Relaxed structures from a DFT study of H2O2 adsorbed on bare NiAl(110)

They can include metastable forms and reference structures, such as a clean host or a free molecule. Learned potentials proposed many of the starting structures, and made any amorphous part.

A slab (Al32H2Ni32O2), relaxed in r2SCAN+rVV10 with the first 32 atoms held:
68
Lattice="11.4299 0 0 -5.7149 8.0822 0 0 0 23" pbc="T T F"
Al 1.429 0 5
Al 4.286 0 5
Al 7.144 0 5
Al 10.001 0 5
Ni 0 2.021 5
Ni 2.857 2.021 5
Ni 5.715 2.021 5
Ni 8.572 2.021 5
Al -1.429 4.041 5
Al 1.429 4.041 5
Al 4.286 4.041 5
Al 7.144 4.041 5
Ni -2.857 6.062 5
Ni 0 6.062 5
Ni 2.857 6.062 5
Ni 5.715 6.062 5
Ni 0 0 7.021
Ni 2.857 0 7.021
Ni 5.715 0 7.021
Ni 8.572 0 7.021
Al -1.429 2.021 7.021
Al 1.429 2.021 7.021
Al 4.286 2.021 7.021
Al 7.144 2.021 7.021
Ni -2.857 4.041 7.021
Ni 0 4.041 7.021
Ni 2.857 4.041 7.021
Ni 5.715 4.041 7.021
Al -4.286 6.062 7.021
Al -1.429 6.062 7.021
Al 1.429 6.062 7.021
Al 4.286 6.062 7.021
Al 4.288 0.028 9.019
Al 10.003 0.006 9.041
Ni 0.002 2.026 9.006
Ni 2.874 2.034 9.014
Ni 5.701 2.037 9.015
Ni 8.571 2.028 9.004
Al -1.427 4.043 9.035
Al 4.285 4.038 9.042
Al 1.425 4.051 9.02
Al 7.149 4.053 9.021
Ni -2.85 6.084 9.022
Ni -0.005 6.087 9.027
Ni 2.853 6.061 9.026
Ni 5.719 6.063 9.02
Al 1.445 0.015 9.068
Al 7.127 0.015 9.066
Ni 0.02 4.049 10.933
Ni 8.552 4.048 10.937
Ni 2.857 4.078 10.935
Ni 5.715 4.079 10.932
Ni -0.009 0.033 10.951
Ni 8.584 0.038 10.951
Ni -2.807 8.072 10.976
Ni -0.046 8.071 10.984
Al -1.426 2.048 11.132
Al 1.446 2.057 11.088
Al 7.133 2.06 11.083
Al -1.429 5.981 11.088
Al -4.281 6.096 11.132
Al 1.427 6.093 11.139
Al 4.284 6.09 11.145
O 4.308 0.894 12.272
Al 4.279 2.739 12.341
H 4.311 0.541 13.171
O 4.296 2.815 14.054
H 4.292 3.636 14.543

A slab (Al32H2Ni32O2), relaxed in r2SCAN+rVV10 with the first 32 atoms held:
68
Lattice="11.4299 0 0 -5.7149 8.0822 0 0 0 23" pbc="T T F"
Al 1.429 0 5
Al 4.286 0 5
Al 7.144 0 5
Al 10.001 0 5
Ni 0 2.021 5
Ni 2.857 2.021 5
Ni 5.715 2.021 5
Ni 8.572 2.021 5
Al -1.429 4.041 5
Al 1.429 4.041 5
Al 4.286 4.041 5
Al 7.144 4.041 5
Ni -2.857 6.062 5
Ni 0 6.062 5
Ni 2.857 6.062 5
Ni 5.715 6.062 5
Ni 0 0 7.021
Ni 2.857 0 7.021
Ni 5.715 0 7.021
Ni 8.572 0 7.021
Al -1.429 2.021 7.021
Al 1.429 2.021 7.021
Al 4.286 2.021 7.021
Al 7.144 2.021 7.021
Ni -2.857 4.041 7.021
Ni 0 4.041 7.021
Ni 2.857 4.041 7.021
Ni 5.715 4.041 7.021
Al -4.286 6.062 7.021
Al -1.429 6.062 7.021
Al 1.429 6.062 7.021
Al 4.286 6.062 7.021
Al 7.144 0 9.036
Al 10 0.001 9.036
Ni -0.003 2.024 9.005
Ni 2.856 2.02 9.034
Ni 5.721 2.026 9.003
Ni 8.572 2.02 9.016
Al -1.43 4.042 9.04
Al 7.145 4.042 9.04
Ni -2.857 6.063 9.016
Ni -0.002 6.058 9.005
Ni 2.858 6.064 9.02
Ni 5.715 6.056 9.004
Al -4.288 8.08 9.035
Al -1.426 8.081 9.036
Al 1.446 4.041 9.069
Al 4.267 4.04 9.067
Ni 2.854 0.002 10.943
Ni -2.857 4.04 10.947
Ni -0.01 4.037 10.945
Ni 5.717 4.04 10.947
Ni 0.004 8.077 10.937
Ni 2.859 8.077 10.946
Ni 5.713 8.079 10.939
Al 1.399 1.994 11.12
Al 4.321 1.99 11.107
Al 7.142 2.018 11.143
Al 9.998 2.018 11.143
Ni 2.858 4.025 11.061
Al -1.428 6.062 11.144
Al 1.408 6.076 11.104
Al 4.305 6.076 11.11
Al 7.142 6.06 11.143
O 2.756 3.808 13.319
H 4.632 4.076 13.293
H 2.279 4.585 13.655
O 4.021 3.909 14.046

A slab (Al32H2Ni32O2), relaxed in r2SCAN+rVV10 with the first 32 atoms held:
68
Lattice="11.4299 0 0 -5.7149 8.0822 0 0 0 23" pbc="T T F"
Al 1.429 0 5
Al 4.286 0 5
Al 7.144 0 5
Al 10.001 0 5
Ni 0 2.021 5
Ni 2.857 2.021 5
Ni 5.715 2.021 5
Ni 8.572 2.021 5
Al -1.429 4.041 5
Al 1.429 4.041 5
Al 4.286 4.041 5
Al 7.144 4.041 5
Ni -2.857 6.062 5
Ni 0 6.062 5
Ni 2.857 6.062 5
Ni 5.715 6.062 5
Ni 0 0 7.021
Ni 2.857 0 7.021
Ni 5.715 0 7.021
Ni 8.572 0 7.021
Al -1.429 2.021 7.021
Al 1.429 2.021 7.021
Al 4.286 2.021 7.021
Al 7.144 2.021 7.021
Ni -2.857 4.041 7.021
Ni 0 4.041 7.021
Ni 2.857 4.041 7.021
Ni 5.715 4.041 7.021
Al -4.286 6.062 7.021
Al -1.429 6.062 7.021
Al 1.429 6.062 7.021
Al 4.286 6.062 7.021
Al 1.426 0.021 9.028
Al 4.279 0.004 9.02
Al 7.144 0.001 9.014
Al 10.007 0.01 9.028
Ni 5.727 2.012 9.005
Ni 8.564 2.029 8.998
Ni -0.009 2.054 9.049
Ni 2.869 2.053 9.043
Al 7.152 4.039 9.008
Al -1.427 4.052 9.046
Al 4.304 4.05 9.018
Ni -2.892 6.068 8.982
Ni 5.718 6.066 9.011
Al 1.422 4.056 9.081
Ni 0.037 6.064 9.082
Ni 2.847 6.063 9.106
Ni 0.003 0.011 10.944
Ni 8.547 0.034 10.891
Ni 2.948 3.906 10.925
Ni 5.777 4.028 10.899
Ni 8.54 4.04 10.93
Ni -2.873 8.08 10.936
Ni 0.018 8.056 10.915
Ni -0.062 3.974 11.019
Al -1.51 6.089 11.016
Al 1.438 1.98 11.118
Al 4.339 1.958 11.136
Al 9.965 1.999 11.135
Al 4.361 6.103 11.137
Al 7.137 2.004 11.155
Al 7.137 6.066 11.155
Al 1.433 6.102 11.402
O 3.047 5.446 12.314
O 0.539 5.079 12.639
H 3.068 5.153 13.234
H -0.171 5.425 13.188

A slab (Al32H2Ni32O2), relaxed in r2SCAN+rVV10 with the first 32 atoms held:
68
Lattice="11.4299 0 0 -5.7149 8.0822 0 0 0 23" pbc="T T F"
Al 1.429 0 5
Al 4.286 0 5
Al 7.144 0 5
Al 10.001 0 5
Ni 0 2.021 5
Ni 2.857 2.021 5
Ni 5.715 2.021 5
Ni 8.572 2.021 5
Al -1.429 4.041 5
Al 1.429 4.041 5
Al 4.286 4.041 5
Al 7.144 4.041 5
Ni -2.857 6.062 5
Ni 0 6.062 5
Ni 2.857 6.062 5
Ni 5.715 6.062 5
Ni 0 0 7.021
Ni 2.857 0 7.021
Ni 5.715 0 7.021
Ni 8.572 0 7.021
Al -1.429 2.021 7.021
Al 1.429 2.021 7.021
Al 4.286 2.021 7.021
Al 7.144 2.021 7.021
Ni -2.857 4.041 7.021
Ni 0 4.041 7.021
Ni 2.857 4.041 7.021
Ni 5.715 4.041 7.021
Al -4.286 6.062 7.021
Al -1.429 6.062 7.021
Al 1.429 6.062 7.021
Al 4.286 6.062 7.021
Al 4.287 0.001 9.041
Al 7.14 -0.001 9.035
Al 9.999 0.003 9.04
Ni 0.001 2.02 9.01
Ni 2.857 2.02 9.013
Ni 5.716 2.024 9.013
Ni 8.571 2.021 9.016
Al -1.428 4.04 9.041
Al 1.425 4.042 9.034
Al 4.284 4.037 9.038
Al 7.148 4.043 9.033
Ni -2.855 6.061 9.012
Ni 0 6.061 9.011
Ni 2.868 6.062 9.039
Ni 5.7 6.062 9.037
Al -4.281 8.08 9.033
Ni 0.011 0.006 10.927
Ni 2.859 0.002 10.945
Ni 5.713 0.001 10.943
Ni 8.565 0.004 10.933
Ni -2.854 4.035 10.944
Ni 0 4.037 10.944
Ni 2.85 4.035 10.93
Ni 5.717 4.037 10.931
Al 1.428 2.018 11.141
Al 4.29 2.026 11.146
Al 7.139 2.022 11.144
Al 10.003 2.012 11.145
Al -4.275 6.056 11.118
Al -1.427 6.06 11.137
Al 1.417 6.061 11.134
Al 4.277 6.054 11.252
H 5.293 4.615 13.306
O 4.325 6.265 13.26
H 4.906 7.029 13.446
O 4.95 5.179 14.042

A slab (Al32H2Ni32O2), relaxed in rev-vdW-DF2 with the first 32 atoms held:
68
Lattice="11.5225 0 0 -5.7612 8.1476 0 0 0 23.1863" pbc="T T F"
Al 1.441 0 5.04
Al 4.321 0 5.04
Al 7.202 0 5.04
Al 10.082 0 5.04
Ni 0 2.037 5.04
Ni 2.88 2.037 5.04
Ni 5.761 2.037 5.04
Ni 8.641 2.037 5.04
Al -1.441 4.074 5.04
Al 1.441 4.074 5.04
Al 4.321 4.074 5.04
Al 7.202 4.074 5.04
Ni -2.88 6.111 5.04
Ni 0 6.111 5.04
Ni 2.88 6.111 5.04
Ni 5.761 6.111 5.04
Ni 0 0 7.078
Ni 2.88 0 7.078
Ni 5.761 0 7.078
Ni 8.641 0 7.078
Al -1.441 2.037 7.078
Al 1.441 2.037 7.078
Al 4.321 2.037 7.078
Al 7.202 2.037 7.078
Ni -2.88 4.074 7.078
Ni 0 4.074 7.078
Ni 2.88 4.074 7.078
Ni 5.761 4.074 7.078
Al -4.321 6.111 7.078
Al -1.441 6.111 7.078
Al 1.441 6.111 7.078
Al 4.321 6.111 7.078
Al 1.445 -0.001 9.11
Al 4.322 0.003 9.116
Al 7.196 0.001 9.108
Al 10.081 0.004 9.112
Ni 0 2.034 9.08
Ni 2.881 2.04 9.084
Ni 5.762 2.04 9.081
Ni 8.641 2.037 9.084
Al -1.44 4.073 9.117
Al 1.435 4.075 9.112
Al 4.32 4.073 9.117
Al 7.208 4.076 9.107
Ni -2.877 6.113 9.08
Ni -0.001 6.112 9.08
Ni 2.889 6.111 9.107
Ni 5.748 6.11 9.108
Ni 0 0.006 11.025
Ni 2.887 0.007 11.037
Ni 5.76 0.004 11.035
Ni 8.634 0.009 11.018
Ni -2.878 4.073 11.038
Ni -0.004 4.074 11.038
Ni 2.871 4.066 11.026
Ni 5.777 4.063 11.018
Al 1.435 2.036 11.242
Al 4.325 2.044 11.244
Al 7.202 2.038 11.244
Al 10.084 2.033 11.247
Al -4.31 6.115 11.216
Al -1.439 6.113 11.239
Al 1.428 6.115 11.233
Al 4.308 6.12 11.33
O 4.338 5.833 13.312
H 4.971 5.089 13.478
H 5.239 7.561 13.456
O 4.924 6.953 14.181

A slab (Al32H2Ni32O2), relaxed in vdW-DF2 with the first 32 atoms held:
68
Lattice="11.7522 0 0 -5.8761 8.3101 0 0 0 23.6486" pbc="T T F"
Al 1.469 0 5.141
Al 4.407 0 5.141
Al 7.346 0 5.141
Al 10.283 0 5.141
Ni 0 2.078 5.141
Ni 2.938 2.078 5.141
Ni 5.876 2.078 5.141
Ni 8.814 2.078 5.141
Al -1.469 4.155 5.141
Al 1.469 4.155 5.141
Al 4.407 4.155 5.141
Al 7.346 4.155 5.141
Ni -2.938 6.233 5.141
Ni 0 6.233 5.141
Ni 2.938 6.233 5.141
Ni 5.876 6.233 5.141
Ni 0 0 7.219
Ni 2.938 0 7.219
Ni 5.876 0 7.219
Ni 8.814 0 7.219
Al -1.469 2.078 7.219
Al 1.469 2.078 7.219
Al 4.407 2.078 7.219
Al 7.346 2.078 7.219
Ni -2.938 4.155 7.219
Ni 0 4.155 7.219
Ni 2.938 4.155 7.219
Ni 5.876 4.155 7.219
Al -4.407 6.233 7.219
Al -1.469 6.233 7.219
Al 1.469 6.233 7.219
Al 4.407 6.233 7.219
Ni -2.932 6.249 9.234
Ni -0.004 6.247 9.241
Ni 2.935 6.238 9.247
Ni 5.882 6.249 9.245
Al 1.473 0.017 9.297
Al 4.409 0.014 9.299
Al 7.345 0.014 9.299
Ni -0.003 2.071 9.258
Ni 2.944 2.104 9.252
Ni 5.874 2.11 9.264
Ni 8.815 2.069 9.267
Al -1.468 4.166 9.305
Al 1.463 4.167 9.312
Al 4.41 4.204 9.335
Al 7.34 4.17 9.326
Al 4.405 8.283 9.323
Ni 2.934 0.029 11.268
Ni 5.884 0.028 11.263
Ni -0.013 0.061 11.283
Ni 8.829 0.056 11.294
Ni 2.868 4.128 11.279
Ni 5.92 4.144 11.32
Ni -2.916 4.213 11.283
Ni -0.014 4.206 11.283
Al 4.406 2.046 11.413
Al -4.407 6.298 11.396
Al 1.491 6.288 11.416
Al -1.472 2.136 11.462
Al 1.458 2.107 11.475
Al 7.354 2.114 11.478
Al -1.463 6.276 11.467
O 4.508 5.229 12.719
Al 4.411 7.072 12.832
H 4.505 4.822 13.602
O 4.404 7.264 14.559
H 4.35 8.116 15.007

A slab (Al32H2Ni32O2), relaxed in RPBE with the first 32 atoms held:
68
Lattice="11.6665 0 0 -5.8332 8.2494 0 0 0 23.4761" pbc="T T F"
Al 1.459 0 5.104
Al 4.375 0 5.104
Al 7.292 0 5.104
Al 10.208 0 5.104
Ni 0 2.063 5.104
Ni 2.916 2.063 5.104
Ni 5.833 2.063 5.104
Ni 8.749 2.063 5.104
Al -1.459 4.125 5.104
Al 1.459 4.125 5.104
Al 4.375 4.125 5.104
Al 7.292 4.125 5.104
Ni -2.916 6.188 5.104
Ni 0 6.188 5.104
Ni 2.916 6.188 5.104
Ni 5.833 6.188 5.104
Ni 0 0 7.166
Ni 2.916 0 7.166
Ni 5.833 0 7.166
Ni 8.749 0 7.166
Al -1.459 2.063 7.166
Al 1.459 2.063 7.166
Al 4.375 2.063 7.166
Al 7.292 2.063 7.166
Ni -2.916 4.125 7.166
Ni 0 4.125 7.166
Ni 2.916 4.125 7.166
Ni 5.833 4.125 7.166
Al -4.375 6.188 7.166
Al -1.459 6.188 7.166
Al 1.459 6.188 7.166
Al 4.375 6.188 7.166
Al 1.464 0.011 9.216
Al 4.377 0.006 9.226
Al 7.288 0.009 9.216
Ni 0.003 2.061 9.2
Ni 2.921 2.086 9.198
Ni 5.831 2.09 9.204
Ni 8.747 2.059 9.206
Al -1.456 4.131 9.235
Al 4.377 4.156 9.226
Ni -2.915 6.198 9.181
Ni 0 6.195 9.185
Ni 2.932 6.198 9.198
Ni 5.82 6.203 9.198
Al 4.374 8.241 9.236
Al 1.467 4.14 9.254
Al 7.281 4.141 9.255
Ni -0.003 0.046 11.176
Ni 2.903 0.015 11.18
Ni 5.847 0.015 11.176
Ni 8.753 0.045 11.181
Ni 2.923 4.11 11.206
Ni 5.825 4.111 11.221
Ni -2.903 4.168 11.195
Ni -0.01 4.164 11.195
Al 4.375 2.002 11.303
Al -4.384 6.236 11.303
Al 1.476 6.232 11.312
Al -1.459 2.098 11.361
Al 1.458 2.095 11.353
Al 7.294 2.095 11.358
Al -1.455 6.22 11.351
O 4.41 5.068 12.585
Al 4.371 6.931 12.639
H 4.417 4.694 13.483
O 4.391 7.096 14.375
H 4.387 7.967 14.791

A slab (Al32H2Ni32O2), relaxed in rev-vdW-DF2 with the first 32 atoms held:
68
Lattice="11.5225 0 0 -5.7612 8.1476 0 0 0 23.1863" pbc="T T F"
Al 1.441 0 5.04
Al 4.321 0 5.04
Al 7.202 0 5.04
Al 10.082 0 5.04
Ni 0 2.037 5.04
Ni 2.88 2.037 5.04
Ni 5.761 2.037 5.04
Ni 8.641 2.037 5.04
Al -1.441 4.074 5.04
Al 1.441 4.074 5.04
Al 4.321 4.074 5.04
Al 7.202 4.074 5.04
Ni -2.88 6.111 5.04
Ni 0 6.111 5.04
Ni 2.88 6.111 5.04
Ni 5.761 6.111 5.04
Ni 0 0 7.078
Ni 2.88 0 7.078
Ni 5.761 0 7.078
Ni 8.641 0 7.078
Al -1.441 2.037 7.078
Al 1.441 2.037 7.078
Al 4.321 2.037 7.078
Al 7.202 2.037 7.078
Ni -2.88 4.074 7.078
Ni 0 4.074 7.078
Ni 2.88 4.074 7.078
Ni 5.761 4.074 7.078
Al -4.321 6.111 7.078
Al -1.441 6.111 7.078
Al 1.441 6.111 7.078
Al 4.321 6.111 7.078
Ni -0.002 2.025 9.095
Ni 2.886 2.024 9.059
Ni 5.763 2.025 9.063
Ni 8.637 2.024 9.096
Al -1.443 4.066 9.113
Al 1.428 4.067 9.097
Al 4.321 4.068 9.075
Al 7.214 4.07 9.097
Ni -2.869 6.111 9.086
Ni -0.011 6.108 9.085
Al -4.316 8.138 9.105
Al -1.439 8.146 9.091
Al 1.435 8.137 9.105
Al 4.318 8.131 9.118
Ni 2.884 6.106 9.191
Ni 5.756 6.108 9.191
Ni 0.023 0.122 11.009
Ni 8.611 0.12 11.012
Ni 2.896 4.014 10.966
Ni 5.745 4.016 10.964
Ni -2.888 4.095 11.04
Ni 0.01 4.091 11.04
Ni -2.858 8.143 11.011
Ni -0.025 8.139 11.012
Al 4.328 2.022 11.244
Al -1.448 2.097 11.228
Al 1.467 2.06 11.231
Al 7.176 2.065 11.248
Al -4.294 6.097 11.277
Al -1.442 6.114 11.266
Al 1.411 6.095 11.273
Al 4.32 6.028 11.369
O 2.865 6.609 12.5
O 5.77 6.626 12.499
H 2.81 6.885 13.436
H 5.818 6.9 13.435

A slab (Al32H2Ni32O2), relaxed in vdW-DF2 with the first 32 atoms held:
68
Lattice="11.7522 0 0 -5.8761 8.3101 0 0 0 23.6486" pbc="T T F"
Al 1.469 0 5.141
Al 4.407 0 5.141
Al 7.346 0 5.141
Al 10.283 0 5.141
Ni 0 2.078 5.141
Ni 2.938 2.078 5.141
Ni 5.876 2.078 5.141
Ni 8.814 2.078 5.141
Al -1.469 4.155 5.141
Al 1.469 4.155 5.141
Al 4.407 4.155 5.141
Al 7.346 4.155 5.141
Ni -2.938 6.233 5.141
Ni 0 6.233 5.141
Ni 2.938 6.233 5.141
Ni 5.876 6.233 5.141
Ni 0 0 7.219
Ni 2.938 0 7.219
Ni 5.876 0 7.219
Ni 8.814 0 7.219
Al -1.469 2.078 7.219
Al 1.469 2.078 7.219
Al 4.407 2.078 7.219
Al 7.346 2.078 7.219
Ni -2.938 4.155 7.219
Ni 0 4.155 7.219
Ni 2.938 4.155 7.219
Ni 5.876 4.155 7.219
Al -4.407 6.233 7.219
Al -1.469 6.233 7.219
Al 1.469 6.233 7.219
Al 4.407 6.233 7.219
Ni 2.935 2.038 9.223
Ni 5.883 2.04 9.223
Ni 0 2.115 9.218
Ni 8.809 2.113 9.219
Al 10.283 0.002 9.262
Al 4.407 4.14 9.251
Al -1.471 4.17 9.309
Al 1.473 4.163 9.292
Al 7.342 4.162 9.293
Ni -2.942 6.233 9.256
Ni 0.005 6.232 9.255
Al -4.416 8.296 9.293
Al -1.468 8.294 9.311
Al 1.477 8.297 9.296
Ni 2.96 6.228 9.428
Ni 5.854 6.226 9.425
Ni -0.04 0.134 11.185
Ni 8.854 0.137 11.186
Ni 2.984 4.033 11.18
Ni 5.831 4.034 11.177
Ni 0.03 4.187 11.268
Ni 8.787 4.19 11.269
Ni -2.974 8.27 11.269
Ni 0.03 8.268 11.271
Al 4.413 1.999 11.467
Al 1.47 2.078 11.458
Al 7.342 2.08 11.473
Al -1.474 2.154 11.466
Al -1.47 6.232 11.49
Al 1.494 6.224 11.608
Al 7.318 6.223 11.611
Al 4.404 6.177 11.796
O 2.885 6.285 12.988
O 5.921 6.294 12.988
H 2.831 6.891 13.75
H 5.979 6.888 13.759

A slab (Al32H2Ni32O2), relaxed in RPBE with the first 32 atoms held:
68
Lattice="11.6665 0 0 -5.8332 8.2494 0 0 0 23.4761" pbc="T T F"
Al 1.459 0 5.104
Al 4.375 0 5.104
Al 7.292 0 5.104
Al 10.208 0 5.104
Ni 0 2.063 5.104
Ni 2.916 2.063 5.104
Ni 5.833 2.063 5.104
Ni 8.749 2.063 5.104
Al -1.459 4.125 5.104
Al 1.459 4.125 5.104
Al 4.375 4.125 5.104
Al 7.292 4.125 5.104
Ni -2.916 6.188 5.104
Ni 0 6.188 5.104
Ni 2.916 6.188 5.104
Ni 5.833 6.188 5.104
Ni 0 0 7.166
Ni 2.916 0 7.166
Ni 5.833 0 7.166
Ni 8.749 0 7.166
Al -1.459 2.063 7.166
Al 1.459 2.063 7.166
Al 4.375 2.063 7.166
Al 7.292 2.063 7.166
Ni -2.916 4.125 7.166
Ni 0 4.125 7.166
Ni 2.916 4.125 7.166
Ni 5.833 4.125 7.166
Al -4.375 6.188 7.166
Al -1.459 6.188 7.166
Al 1.459 6.188 7.166
Al 4.375 6.188 7.166
Al 10.207 0.004 9.195
Ni 2.916 2.03 9.167
Ni 5.839 2.031 9.167
Ni -0.001 2.091 9.164
Ni 8.746 2.09 9.165
Al -1.46 4.138 9.229
Al 1.464 4.129 9.219
Al 4.375 4.109 9.186
Al 7.287 4.129 9.219
Ni -2.929 6.186 9.211
Ni 0.013 6.185 9.211
Al -4.385 8.237 9.22
Al -1.457 8.232 9.23
Al 1.467 8.238 9.221
Ni 2.943 6.181 9.34
Ni 5.806 6.18 9.339
Ni -0.038 0.102 11.108
Ni 8.786 0.103 11.108
Ni 2.959 4.026 11.102
Ni 5.792 4.027 11.1
Ni 0.022 4.147 11.173
Ni 8.729 4.15 11.173
Ni -2.944 8.218 11.172
Ni 0.022 8.217 11.175
Al 1.458 2.061 11.34
Al 4.38 1.997 11.351
Al -1.464 2.121 11.35
Al 7.29 2.062 11.355
Al -1.459 6.186 11.378
Al 1.494 6.179 11.486
Al 7.253 6.177 11.489
Al 4.373 6.162 11.679
O 2.851 6.251 12.904
O 5.893 6.261 12.906
H 2.789 6.911 13.62
H 5.96 6.924 13.618
